Relaxed structures from a DFT study of an adlayer of atomic H on Sc/Si-terminated ScSi(010) (axes c < a < b)

They can include metastable forms and reference structures, such as a clean host or a free molecule. Learned potentials proposed many of the starting structures, and made any amorphous part.

A slab (H16Sc32Si32), relaxed in rev-vdW-DF2 with the first 32 atoms held:
80
Lattice="10.8048 0 0 -0.896 10.7675 0 0 0 22.5" pbc="T T F"
Sc 0.619 0.673 6
Sc 6.022 0.673 6
Sc 3.096 3.365 6
Sc 8.499 3.365 6
Sc 0.171 6.057 6
Sc 5.574 6.057 6
Sc 2.648 8.749 6
Sc 8.051 8.749 6
Si 3.321 0.673 6.562
Si 8.723 0.673 6.562
Si 0.395 3.365 6.562
Si 5.798 3.365 6.562
Si 2.873 6.057 6.562
Si 8.275 6.057 6.562
Si -0.053 8.749 6.562
Si 5.35 8.749 6.562
Si 4.559 2.019 8.182
Si 9.961 2.019 8.182
Si 1.634 4.711 8.182
Si 7.036 4.711 8.182
Si 4.111 7.403 8.182
Si 9.514 7.403 8.182
Si 1.186 10.095 8.182
Si 6.588 10.095 8.182
Sc 1.858 2.019 8.744
Sc 7.26 2.019 8.744
Sc 4.335 4.711 8.744
Sc 9.738 4.711 8.744
Sc 1.41 7.403 8.744
Sc 6.812 7.403 8.744
Sc 3.887 10.095 8.744
Sc 9.289 10.095 8.744
Sc 4.587 2.005 10.98
Sc 9.983 2.019 11.012
Sc 1.626 4.727 10.968
Sc 7.035 4.733 11.012
Sc 4.132 7.384 10.99
Sc 9.53 7.396 10.968
Sc 1.166 10.114 10.99
Sc 6.572 10.121 10.98
Si 1.883 2.042 11.445
Si 7.275 2.035 11.431
Si 4.324 4.697 11.444
Si 9.73 4.702 11.438
Si 6.833 7.429 11.445
Si 3.871 10.077 11.436
Si 9.277 10.082 11.444
Si 1.42 7.413 11.453
Si 6.028 0.679 13.048
Si 3.109 3.369 13.013
Si 0.188 6.075 13.039
Si 2.659 8.76 13.002
Si 8.054 8.761 13.013
Si 0.628 0.673 13.062
Si 8.514 3.381 13.053
Si 5.573 6.066 13.062
Sc 3.33 0.667 13.863
Sc 8.727 0.69 13.858
Sc 0.402 3.373 13.87
Sc 5.814 3.37 13.858
Sc 2.861 6.059 13.88
Sc 8.282 6.064 13.87
Sc -0.049 8.737 13.88
Sc 5.343 8.757 13.863
H 6.842 1.564 14.246
H 9.496 4.449 14.232
H 1.452 1.563 14.258
H 4.771 5.172 14.26
H 6.392 6.961 14.258
H 1.096 7.062 14.265
H 4.32 10.565 14.252
H 9.714 10.567 14.26
H 4.547 2.039 14.874
H 9.932 2.047 14.88
H 1.61 4.718 14.901
H 7.067 4.684 14.88
H 4.083 7.433 14.883
H 9.523 7.38 14.901
H 1.218 10.069 14.883
H 6.609 10.085 14.874

A slab (H16Sc32Si32), relaxed in rev-vdW-DF2 with the first 32 atoms held:
80
Lattice="10.8048 0 0 -0.896 10.7675 0 0 0 22.5" pbc="T T F"
Sc 0.619 0.673 6
Sc 6.022 0.673 6
Sc 3.096 3.365 6
Sc 8.499 3.365 6
Sc 0.171 6.057 6
Sc 5.574 6.057 6
Sc 2.648 8.749 6
Sc 8.051 8.749 6
Si 3.321 0.673 6.562
Si 8.723 0.673 6.562
Si 0.395 3.365 6.562
Si 5.798 3.365 6.562
Si 2.873 6.057 6.562
Si 8.275 6.057 6.562
Si -0.053 8.749 6.562
Si 5.35 8.749 6.562
Si 4.559 2.019 8.182
Si 9.961 2.019 8.182
Si 1.634 4.711 8.182
Si 7.036 4.711 8.182
Si 4.111 7.403 8.182
Si 9.514 7.403 8.182
Si 1.186 10.095 8.182
Si 6.588 10.095 8.182
Sc 1.858 2.019 8.744
Sc 7.26 2.019 8.744
Sc 4.335 4.711 8.744
Sc 9.738 4.711 8.744
Sc 1.41 7.403 8.744
Sc 6.812 7.403 8.744
Sc 3.887 10.095 8.744
Sc 9.289 10.095 8.744
Sc 4.55 2.034 10.968
Sc 9.959 2.042 11.011
Sc 1.65 4.704 10.968
Sc 7.057 4.693 10.99
Sc 4.091 7.422 10.99
Sc 9.498 7.43 10.98
Sc 1.209 10.094 11.011
Sc 6.617 10.081 10.98
Si 1.85 2.011 11.437
Si 7.249 2.005 11.443
Si 9.758 4.738 11.445
Si 1.397 7.39 11.443
Si 6.796 7.385 11.435
Si 3.912 10.117 11.445
Si 9.306 10.113 11.432
Si 4.344 4.72 11.456
Si 6.034 0.678 13.012
Si 3.112 3.382 13.04
Si 0.175 6.069 13.012
Si 5.585 6.069 13.003
Si 8.057 8.755 13.047
Si 0.635 0.69 13.051
Si 8.498 3.374 13.062
Si 2.658 8.749 13.062
Sc 3.327 0.681 13.87
Sc 8.741 0.679 13.857
Sc 0.403 3.372 13.87
Sc 5.784 3.367 13.879
Sc 2.876 6.044 13.879
Sc 8.27 6.066 13.861
Sc 5.359 8.744 13.861
Sc -0.049 8.767 13.857
H 1.629 1.77 14.238
H 7.245 7.873 14.25
H 8.871 9.64 14.245
H 7.696 2.48 14.258
H 9.317 4.268 14.258
H 4.02 4.369 14.271
H 1.833 7.876 14.258
H 3.481 9.639 14.258
H 4.535 2.027 14.9
H 9.992 1.991 14.881
H 1.644 4.687 14.9
H 7.011 4.741 14.882
H 4.144 7.38 14.882
H 9.533 7.395 14.875
H 1.155 10.123 14.881
H 6.579 10.114 14.874

A slab (H19Sc32Si32), relaxed in rev-vdW-DF2 with the first 32 atoms held:
83
Lattice="10.8048 0 0 -0.896 10.7675 0 0 0 22.5" pbc="T T F"
Sc 0.619 0.673 6
Sc 6.022 0.673 6
Sc 3.096 3.365 6
Sc 8.499 3.365 6
Sc 0.171 6.057 6
Sc 5.574 6.057 6
Sc 2.648 8.749 6
Sc 8.051 8.749 6
Si 3.321 0.673 6.562
Si 8.723 0.673 6.562
Si 0.395 3.365 6.562
Si 5.798 3.365 6.562
Si 2.873 6.057 6.562
Si 8.275 6.057 6.562
Si -0.053 8.749 6.562
Si 5.35 8.749 6.562
Si 4.559 2.019 8.182
Si 9.961 2.019 8.182
Si 1.634 4.711 8.182
Si 7.036 4.711 8.182
Si 4.111 7.403 8.182
Si 9.514 7.403 8.182
Si 1.186 10.095 8.182
Si 6.588 10.095 8.182
Sc 1.858 2.019 8.744
Sc 7.26 2.019 8.744
Sc 4.335 4.711 8.744
Sc 9.738 4.711 8.744
Sc 1.41 7.403 8.744
Sc 6.812 7.403 8.744
Sc 3.887 10.095 8.744
Sc 9.289 10.095 8.744
Sc 1.613 4.703 10.938
Sc 4.593 1.995 10.958
Sc 9.992 2.046 11.043
Sc 7.017 4.696 11.033
Sc 4.069 7.372 11.025
Sc 9.47 7.422 10.974
Sc 1.202 10.097 11.025
Sc 6.611 10.098 10.986
Si 1.914 2.041 11.381
Si 7.3 2.028 11.397
Si 4.294 4.67 11.398
Si 9.725 4.735 11.444
Si 1.358 7.377 11.403
Si 6.768 7.389 11.449
Si 3.907 10.081 11.483
Si 9.314 10.12 11.456
Si 0.709 0.726 13.019
Si 6.079 0.671 13.006
Si 3.104 3.353 12.981
Si 5.5 6.013 13.019
Si 0.135 6.077 12.987
Si 2.6 8.691 13.022
Si 8.033 8.75 13.01
Si 8.49 3.367 13.056
Sc 3.427 0.614 13.925
Sc 8.826 0.675 13.895
Sc 5.785 3.345 13.873
Sc 0.391 3.402 13.889
Sc 2.802 6.003 13.899
Sc 8.194 6.069 13.908
Sc 5.318 8.743 13.92
Sc -0.098 8.787 13.905
H 1.548 1.639 14.212
H 7.657 2.416 14.235
H 4.668 5.093 14.207
H 1.738 7.792 14.225
H 9.3 4.278 14.261
H 6.196 6.718 14.281
H 7.33 8.006 14.275
H 3.268 9.433 14.284
H 8.727 9.507 14.282
H -0.882 10.75 14.271
H 4.512 10.694 14.317
H 9.996 2.055 14.921
H 7.02 4.678 14.915
H 4.057 7.358 14.923
H 9.517 7.365 14.948
H 1.193 10.094 14.934
H 6.615 10.155 14.937
H 4.565 2.03 14.959
H 1.608 4.689 14.973

A slab (H19Sc32Si32), relaxed in rev-vdW-DF2 with the first 32 atoms held:
83
Lattice="10.8048 0 0 -0.896 10.7675 0 0 0 22.5" pbc="T T F"
Sc 0.619 0.673 6
Sc 6.022 0.673 6
Sc 3.096 3.365 6
Sc 8.499 3.365 6
Sc 0.171 6.057 6
Sc 5.574 6.057 6
Sc 2.648 8.749 6
Sc 8.051 8.749 6
Si 3.321 0.673 6.562
Si 8.723 0.673 6.562
Si 0.395 3.365 6.562
Si 5.798 3.365 6.562
Si 2.873 6.057 6.562
Si 8.275 6.057 6.562
Si -0.053 8.749 6.562
Si 5.35 8.749 6.562
Si 4.559 2.019 8.182
Si 9.961 2.019 8.182
Si 1.634 4.711 8.182
Si 7.036 4.711 8.182
Si 4.111 7.403 8.182
Si 9.514 7.403 8.182
Si 1.186 10.095 8.182
Si 6.588 10.095 8.182
Sc 1.858 2.019 8.744
Sc 7.26 2.019 8.744
Sc 4.335 4.711 8.744
Sc 9.738 4.711 8.744
Sc 1.41 7.403 8.744
Sc 6.812 7.403 8.744
Sc 3.887 10.095 8.744
Sc 9.289 10.095 8.744
Sc 4.526 2.009 10.972
Sc 9.932 2.046 10.988
Sc 1.63 4.668 10.974
Sc 7.032 4.715 11.04
Sc 4.121 7.393 11.03
Sc 9.52 7.437 10.972
Sc 1.228 10.056 10.993
Sc 6.63 10.102 10.974
Si 1.816 1.965 11.403
Si 7.221 2.024 11.438
Si 4.303 4.681 11.435
Si 9.729 4.749 11.438
Si 1.416 7.363 11.447
Si 6.839 7.437 11.434
Si 3.927 10.092 11.447
Si 9.34 10.14 11.403
Si 0.632 0.662 13.015
Si 6.03 0.67 13.005
Si 3.043 3.291 13.022
Si 8.538 3.329 13.049
H 6.765 4.96 13.021
Si 0.175 6.048 13.005
Si 5.497 6.127 13.006
Si 8.12 8.808 13.022
Si 2.679 8.721 13.058
Sc 3.336 0.62 13.88
Sc 8.729 0.698 13.886
Sc 0.371 3.357 13.886
Sc 5.715 3.357 13.918
Sc 2.869 5.985 13.906
Sc 8.276 6.14 13.918
Sc 0.001 8.738 13.88
Sc 5.421 8.758 13.906
H 2.205 2.376 14.214
H 8.962 9.719 14.214
H 7.654 2.527 14.25
H 3.707 4.002 14.301
H 9.263 4.276 14.25
H 4.87 5.29 14.257
H 6.279 6.822 14.257
H 1.883 7.818 14.273
H 7.467 8.088 14.301
H 3.513 9.589 14.273
H 9.97 2.011 14.914
H 4.145 7.372 14.899
H 1.191 10.09 14.913
H 4.581 1.959 14.963
H 1.592 4.696 14.962
H 7.019 4.726 14.954
H 9.575 7.386 14.963
H 6.599 10.137 14.962

A slab (H19Sc32Si32), relaxed in rev-vdW-DF2 with the first 32 atoms held:
83
Lattice="10.8048 0 0 -0.896 10.7675 0 0 0 22.5" pbc="T T F"
Sc 0.619 0.673 6
Sc 6.022 0.673 6
Sc 3.096 3.365 6
Sc 8.499 3.365 6
Sc 0.171 6.057 6
Sc 5.574 6.057 6
Sc 2.648 8.749 6
Sc 8.051 8.749 6
Si 3.321 0.673 6.562
Si 8.723 0.673 6.562
Si 0.395 3.365 6.562
Si 5.798 3.365 6.562
Si 2.873 6.057 6.562
Si 8.275 6.057 6.562
Si -0.053 8.749 6.562
Si 5.35 8.749 6.562
Si 4.559 2.019 8.182
Si 9.961 2.019 8.182
Si 1.634 4.711 8.182
Si 7.036 4.711 8.182
Si 4.111 7.403 8.182
Si 9.514 7.403 8.182
Si 1.186 10.095 8.182
Si 6.588 10.095 8.182
Sc 1.858 2.019 8.744
Sc 7.26 2.019 8.744
Sc 4.335 4.711 8.744
Sc 9.738 4.711 8.744
Sc 1.41 7.403 8.744
Sc 6.812 7.403 8.744
Sc 3.887 10.095 8.744
Sc 9.289 10.095 8.744
Sc 4.605 1.976 10.99
Sc 10.007 1.977 10.992
Sc 1.627 4.717 10.995
Sc 7.022 4.734 10.991
Sc 4.157 7.361 10.992
Sc 9.553 7.367 10.993
Sc 1.161 10.106 10.991
Sc 6.563 10.118 10.989
Si 1.893 2.033 11.433
Si 7.292 2.051 11.44
Si 4.324 4.675 11.433
Si 6.841 7.432 11.437
Si 3.858 10.06 11.44
Si 9.263 10.063 11.437
Si 9.729 4.682 11.453
Si 1.438 7.414 11.453
Si 3.12 3.343 12.997
Si 8.563 3.319 13.02
H 6.717 5.013 13.039
Si 2.699 8.689 13.02
Si 8.11 8.694 13.014
H 0.859 10.388 13.038
H 6.265 10.392 13.033
Si 0.539 0.749 13.071
Si 5.943 0.746 13.067
Si 0.201 6.029 13.059
Si 5.492 6.13 13.07
Sc 8.762 0.644 13.933
Sc 3.355 0.66 13.923
Sc 5.813 3.332 13.923
Sc 0.433 3.361 13.912
Sc 2.88 6.019 13.912
Sc 8.33 6.031 13.924
Sc -0.023 8.696 13.925
Sc 5.381 8.712 13.934
H 1.461 1.528 14.288
H 6.856 1.523 14.291
H 4.79 5.146 14.287
H 10.198 5.149 14.289
H 1.011 6.906 14.289
H 6.41 6.903 14.296
H 4.347 10.537 14.29
H 9.754 10.536 14.295
H 9.996 1.989 14.945
H 4.143 7.371 14.946
H 4.601 1.981 14.967
H 1.689 4.66 14.975
H 7.099 4.653 14.978
H 9.547 7.372 14.976
H 1.249 10.038 14.979
H 6.646 10.042 15.002

A slab (H19Sc32Si32), relaxed in rev-vdW-DF2 with the first 32 atoms held:
83
Lattice="10.8048 0 0 -0.896 10.7675 0 0 0 22.5" pbc="T T F"
Sc 0.619 0.673 6
Sc 6.022 0.673 6
Sc 3.096 3.365 6
Sc 8.499 3.365 6
Sc 0.171 6.057 6
Sc 5.574 6.057 6
Sc 2.648 8.749 6
Sc 8.051 8.749 6
Si 3.321 0.673 6.562
Si 8.723 0.673 6.562
Si 0.395 3.365 6.562
Si 5.798 3.365 6.562
Si 2.873 6.057 6.562
Si 8.275 6.057 6.562
Si -0.053 8.749 6.562
Si 5.35 8.749 6.562
Si 4.559 2.019 8.182
Si 9.961 2.019 8.182
Si 1.634 4.711 8.182
Si 7.036 4.711 8.182
Si 4.111 7.403 8.182
Si 9.514 7.403 8.182
Si 1.186 10.095 8.182
Si 6.588 10.095 8.182
Sc 1.858 2.019 8.744
Sc 7.26 2.019 8.744
Sc 4.335 4.711 8.744
Sc 9.738 4.711 8.744
Sc 1.41 7.403 8.744
Sc 6.812 7.403 8.744
Sc 3.887 10.095 8.744
Sc 9.289 10.095 8.744
Sc 4.58 2.002 10.933
Sc 1.621 4.721 10.935
Sc 9.989 2.041 11.041
Sc 9.49 7.419 10.971
Sc 1.217 10.11 11.042
Sc 6.616 10.073 10.972
Sc 7.016 4.684 11.061
Sc 4.087 7.376 11.054
Si 7.265 1.997 11.443
Si 1.901 2.055 11.381
Si 4.29 4.665 11.375
Si 9.732 4.737 11.442
Si 1.384 7.403 11.448
Si 6.788 7.385 11.447
Si 3.917 10.093 11.444
Si 9.32 10.118 11.453
Si 6.065 0.639 12.997
Si 0.694 0.732 13.01
Si 3.103 3.352 12.971
H 6.682 4.939 13.039
Si 0.143 6.081 12.999
Si 5.419 6.072 13.038
Si 8.062 8.746 13.015
Si 8.56 3.311 13.057
Si 2.648 8.755 13.055
Sc 3.389 0.681 13.897
Sc 8.805 0.651 13.915
Sc 5.798 3.274 13.928
Sc 0.427 3.415 13.902
Sc 2.797 6.049 13.906
Sc 8.226 6.085 13.93
Sc 5.374 8.703 13.919
Sc -0.053 8.81 13.907
H 1.531 1.641 14.204
H 4.676 5.079 14.227
H 7.717 2.452 14.265
H 9.299 4.26 14.256
H 6.204 6.734 14.292
H 1.816 7.875 14.272
H 7.391 8.008 14.297
H 8.761 9.506 14.291
H 3.496 9.618 14.272
H -0.882 10.763 14.27
H 10.003 2.049 14.924
H 4.095 7.363 14.915
H 1.226 10.121 14.919
H 4.583 2.003 15.012
H 1.644 4.702 15.004
H 7.021 4.676 14.966
H 9.553 7.367 14.967
H 6.586 10.121 14.972

A slab (H24Sc32Si32), relaxed in rev-vdW-DF2 with the first 32 atoms held:
88
Lattice="10.8048 0 0 -0.896 10.7675 0 0 0 22.5" pbc="T T F"
Sc 0.619 0.673 6
Sc 6.022 0.673 6
Sc 3.096 3.365 6
Sc 8.499 3.365 6
Sc 0.171 6.057 6
Sc 5.574 6.057 6
Sc 2.648 8.749 6
Sc 8.051 8.749 6
Si 3.321 0.673 6.562
Si 8.723 0.673 6.562
Si 0.395 3.365 6.562
Si 5.798 3.365 6.562
Si 2.873 6.057 6.562
Si 8.275 6.057 6.562
Si -0.053 8.749 6.562
Si 5.35 8.749 6.562
Si 4.559 2.019 8.182
Si 9.961 2.019 8.182
Si 1.634 4.711 8.182
Si 7.036 4.711 8.182
Si 4.111 7.403 8.182
Si 9.514 7.403 8.182
Si 1.186 10.095 8.182
Si 6.588 10.095 8.182
Sc 1.858 2.019 8.744
Sc 7.26 2.019 8.744
Sc 4.335 4.711 8.744
Sc 9.738 4.711 8.744
Sc 1.41 7.403 8.744
Sc 6.812 7.403 8.744
Sc 3.887 10.095 8.744
Sc 9.289 10.095 8.744
Sc 4.575 2.031 11.004
Sc 9.97 2 11.023
Sc 1.612 4.721 10.958
Sc 7.018 4.721 11.028
Sc 4.106 7.42 11.05
Sc 9.524 7.383 10.973
Sc 1.177 10.109 11.045
Sc 6.571 10.131 11.01
Si 7.268 2.043 11.312
Si 1.856 2.012 11.364
Si 1.422 7.416 11.357
Si 6.794 7.389 11.359
Si 4.318 4.722 11.521
Si 9.72 4.671 11.5
Si 3.868 10.098 11.482
Si 9.286 10.079 11.483
Si 8.043 8.679 12.949
Si 6.076 0.769 13.009
H 4.796 1.882 13.03
Si 8.4 3.35 13.026
Si 2.948 3.422 12.995
Si 0.271 6.019 12.983
H 9.832 7.154 13.026
H 6.401 10.34 13.035
Si 0.75 0.652 13.09
H 10.321 1.751 13.094
Si 5.617 6.135 13.063
Si 2.592 8.714 13.054
Sc 3.344 0.676 13.936
Sc 5.272 8.79 13.942
Sc 8.843 0.599 14.033
Sc 0.293 3.487 14.04
Sc 5.658 3.518 14.016
Sc 2.941 6.039 13.962
Sc 8.319 5.963 14.001
Sc -0.1 8.849 13.981
H 6.877 1.643 14.183
H 6.489 7.092 14.248
H 5.411 0.049 14.269
H 1.506 1.651 14.277
H 3.684 4.084 14.337
H 10.346 5.43 14.349
H 1.708 7.774 14.251
H 8.576 9.344 14.29
H 3.26 9.445 14.321
H 9.115 4.079 14.381
H 4.916 5.401 14.372
H 9.855 10.725 14.443
H 4.498 2.059 15.042
H 1.612 4.762 15.041
H 4.117 7.423 14.998
H 9.491 7.404 15.039
H 6.577 10.088 15.046
H 1.16 10.156 14.982
H 9.93 2.027 15.077
H 6.999 4.719 15.05

A slab (H24Sc32Si32), relaxed in rev-vdW-DF2 with the first 32 atoms held:
88
Lattice="10.8048 0 0 -0.896 10.7675 0 0 0 22.5" pbc="T T F"
Sc 0.619 0.673 6
Sc 6.022 0.673 6
Sc 3.096 3.365 6
Sc 8.499 3.365 6
Sc 0.171 6.057 6
Sc 5.574 6.057 6
Sc 2.648 8.749 6
Sc 8.051 8.749 6
Si 3.321 0.673 6.562
Si 8.723 0.673 6.562
Si 0.395 3.365 6.562
Si 5.798 3.365 6.562
Si 2.873 6.057 6.562
Si 8.275 6.057 6.562
Si -0.053 8.749 6.562
Si 5.35 8.749 6.562
Si 4.559 2.019 8.182
Si 9.961 2.019 8.182
Si 1.634 4.711 8.182
Si 7.036 4.711 8.182
Si 4.111 7.403 8.182
Si 9.514 7.403 8.182
Si 1.186 10.095 8.182
Si 6.588 10.095 8.182
Sc 1.858 2.019 8.744
Sc 7.26 2.019 8.744
Sc 4.335 4.711 8.744
Sc 9.738 4.711 8.744
Sc 1.41 7.403 8.744
Sc 6.812 7.403 8.744
Sc 3.887 10.095 8.744
Sc 9.289 10.095 8.744
Sc 4.644 2.003 10.995
Sc 10.044 1.964 10.986
Sc 1.615 4.739 11.04
Sc 7.059 4.728 10.961
Sc 9.495 7.33 10.987
Sc 4.067 7.424 10.996
Sc 6.54 10.148 10.998
Sc 1.186 10.073 11.069
Si 1.93 2.025 11.442
Si 7.353 2.072 11.404
Si 9.731 4.616 11.381
Si 1.356 7.403 11.398
Si 9.274 10.044 11.442
Si 3.859 10.116 11.446
Si 4.321 4.706 11.487
Si 6.789 7.452 11.473
H 10.353 1.681 13.041
Si 3.198 3.265 13.025
Si 8.489 3.405 13.028
H 6.836 4.917 12.994
Si 0.096 6.01 13.04
Si 5.581 6.065 13.008
H 9.578 7.065 13.01
H 3.966 7.57 13.016
Si 8.007 8.809 13.014
H 6.293 10.42 13.045
Si 0.774 0.552 13.084
Si 5.99 0.832 13.064
H 1.453 5 13.09
Si 2.62 8.644 13.09
Sc 0.471 3.324 13.949
Sc -0.177 8.71 13.915
Sc 3.415 0.553 13.971
Sc 8.771 0.73 13.961
Sc 5.675 3.468 14.189
H 10.148 5.098 14.196
Sc 3.185 5.771 14.234
Sc 8.02 6.301 14.225
H 0.596 6.832 14.248
Sc 5.533 8.65 14.191
H 5.401 0.001 14.316
H 1.49 1.476 14.314
H 6.874 1.636 14.27
H 2.167 7.711 14.285
H 3.371 9.398 14.305
H 9.778 10.586 14.321
H 1.178 9.977 14.926
H 10.032 2.027 15.023
H 4.508 1.944 15.053
H 1.635 4.595 15.088
H 7.002 4.766 15.126
H 4.295 7.289 15.104
H 9.442 7.508 15.095
H 6.72 10.175 15.064
H 4.423 4.616 15.201
H 6.788 7.503 15.163

A slab (H24Sc32Si32), relaxed in rev-vdW-DF2 with the first 32 atoms held:
88
Lattice="10.8048 0 0 -0.896 10.7675 0 0 0 22.5" pbc="T T F"
Sc 0.619 0.673 6
Sc 6.022 0.673 6
Sc 3.096 3.365 6
Sc 8.499 3.365 6
Sc 0.171 6.057 6
Sc 5.574 6.057 6
Sc 2.648 8.749 6
Sc 8.051 8.749 6
Si 3.321 0.673 6.562
Si 8.723 0.673 6.562
Si 0.395 3.365 6.562
Si 5.798 3.365 6.562
Si 2.873 6.057 6.562
Si 8.275 6.057 6.562
Si -0.053 8.749 6.562
Si 5.35 8.749 6.562
Si 4.559 2.019 8.182
Si 9.961 2.019 8.182
Si 1.634 4.711 8.182
Si 7.036 4.711 8.182
Si 4.111 7.403 8.182
Si 9.514 7.403 8.182
Si 1.186 10.095 8.182
Si 6.588 10.095 8.182
Sc 1.858 2.019 8.744
Sc 7.26 2.019 8.744
Sc 4.335 4.711 8.744
Sc 9.738 4.711 8.744
Sc 1.41 7.403 8.744
Sc 6.812 7.403 8.744
Sc 3.887 10.095 8.744
Sc 9.289 10.095 8.744
Sc 4.634 1.992 10.997
Sc 1.635 4.64 11
Sc 7.059 4.72 10.995
Sc 4.067 7.375 10.993
Sc 9.473 7.491 10.963
Sc 1.184 10.035 11.048
Sc 6.595 10.098 11.025
Sc 10.07 2.115 11.056
Si 2.013 1.914 11.331
Si 7.324 2.046 11.449
Si 9.697 4.868 11.398
Si 1.365 7.328 11.363
Si 6.798 7.442 11.355
Si 4.333 4.679 11.471
Si 3.9 10.056 11.473
Si 9.283 10.152 11.494
H 0.509 3.341 11.971
Si 5.55 6.131 12.922
Si 6.067 0.691 13.016
Si 0.663 0.771 13.035
Si 3.157 3.294 13.03
Si 8.608 3.386 13.03
H 6.844 4.966 13.018
Si 0.218 6.047 13.004
H 9.126 7.744 13.029
Si 2.684 8.536 13.045
H 1.459 9.728 13.041
Si 7.89 8.854 13.077
Sc 3.422 0.562 13.916
Sc 8.389 6.081 13.939
Sc 5.277 8.793 13.939
Sc 8.767 0.734 13.954
Sc 5.81 3.35 13.972
Sc 0.445 3.449 13.963
Sc 2.987 5.895 14.009
Sc -0.15 8.837 13.988
H 1.604 1.639 14.191
H 1.772 7.764 14.239
H 0.054 0.051 14.318
H 6.773 1.402 14.292
H 7.903 2.719 14.291
H 9.364 4.311 14.285
H 5.065 5.424 14.279
H 7.14 7.82 14.259
H 3.281 9.376 14.312
H 4.48 10.693 14.289
H 3.858 4.036 14.401
H 8.677 9.5 14.356
H 4.563 1.948 14.981
H 10.024 2.093 14.982
H 7.091 4.782 15.003
H 4.142 7.364 14.999
H 9.55 7.437 15.042
H 1.215 10.061 15.013
H 6.6 10.089 14.963
H 1.675 4.714 15.058

A slab (H24Sc32Si32), relaxed in rev-vdW-DF2 with the first 32 atoms held:
88
Lattice="10.8048 0 0 -0.896 10.7675 0 0 0 22.5" pbc="T T F"
Sc 0.619 0.673 6
Sc 6.022 0.673 6
Sc 3.096 3.365 6
Sc 8.499 3.365 6
Sc 0.171 6.057 6
Sc 5.574 6.057 6
Sc 2.648 8.749 6
Sc 8.051 8.749 6
Si 3.321 0.673 6.562
Si 8.723 0.673 6.562
Si 0.395 3.365 6.562
Si 5.798 3.365 6.562
Si 2.873 6.057 6.562
Si 8.275 6.057 6.562
Si -0.053 8.749 6.562
Si 5.35 8.749 6.562
Si 4.559 2.019 8.182
Si 9.961 2.019 8.182
Si 1.634 4.711 8.182
Si 7.036 4.711 8.182
Si 4.111 7.403 8.182
Si 9.514 7.403 8.182
Si 1.186 10.095 8.182
Si 6.588 10.095 8.182
Sc 1.858 2.019 8.744
Sc 7.26 2.019 8.744
Sc 4.335 4.711 8.744
Sc 9.738 4.711 8.744
Sc 1.41 7.403 8.744
Sc 6.812 7.403 8.744
Sc 3.887 10.095 8.744
Sc 9.289 10.095 8.744
Sc 4.624 2.014 10.968
Sc 10.009 1.975 10.997
Sc 1.579 4.71 10.967
Sc 6.991 4.753 10.989
Sc 9.523 7.337 10.968
Sc 6.585 10.15 10.966
Sc 4.108 7.405 11.066
Sc 1.195 10.086 11.054
Si 7.324 2.086 11.384
Si 9.676 4.641 11.383
Si 4.281 4.697 11.439
Si 1.389 7.388 11.423
Si 6.822 7.458 11.44
Si 3.9 10.116 11.422
Si 1.907 2.022 11.475
Si 9.291 10.045 11.475
Si 6.096 0.729 12.991
H 4.822 1.849 13.012
Si 8.545 3.323 13.013
Si 3.116 3.365 13.043
H 1.374 4.84 13.002
H 6.706 5.015 13.047
Si 0.121 5.978 12.991
H 9.704 7.155 13.013
H 3.834 7.659 13.048
Si 8.053 8.73 13.043
H 6.438 10.341 13.002
Si 0.643 0.651 13.064
Si 5.498 6.127 13.056
Si 2.554 8.836 13.058
Sc 3.312 0.705 13.955
Sc 8.843 0.658 13.953
Sc 0.422 3.245 13.953
Sc 5.803 3.394 13.967
Sc 2.809 6.04 13.971
Sc 8.246 6.047 13.967
Sc -0.086 8.755 13.955
Sc 5.362 8.815 13.97
H 5.473 0.002 14.244
H 6.889 1.591 14.209
H 10.133 5.117 14.208
H 0.794 6.659 14.244
H 4.769 5.248 14.288
H 6.313 6.926 14.288
H 1.95 8.002 14.296
H 3.332 9.507 14.297
H 1.478 1.51 14.358
H 9.766 10.515 14.357
H 1.189 10.091 14.947
H 4.612 2.035 15.035
H 10.009 1.975 15.021
H 1.645 4.659 15.026
H 7.021 4.724 15.042
H 9.503 7.345 15.036
H 4.125 7.389 14.99
H 6.64 10.089 15.026
